Relaxed crystal structures

Y2Ru2Ga (Immm), relaxed in r2SCAN:
{"group": "Immm", "cell": {"a": 4.156, "b": 5.69, "c": 8.458}, "sites": [["Y", "4i", 0, 0, 0.2928], ["Ru", "4g", 0, 0.2784, 0], ["Ga", "2b", 0, 0.5, 0.5]]}

La2MgRu2 (C2/c), relaxed in r2SCAN:
{"group": "C2/c", "cell": {"a": 10.892, "b": 5.359, "c": 8.368, "beta": 107.41}, "sites": [["La", "8f", 0.1512, 0.1074, 0.1318], ["Mg", "4e", 0, 0.5748, 0.25], ["Ru", "8f", 0.1407, 0.3229, 0.5318]]}

La2MgRu2 (P4/mbm), relaxed in r2SCAN:
{"group": "P4/mbm", "cell": {"a": 7.344, "c": 4.326}, "sites": [["La", "4h", 0.1807, 0.6807, 0.5], ["Ru", "4g", 0.3792, 0.8792, 0], ["Mg", "2a", 0, 0, 0]]}
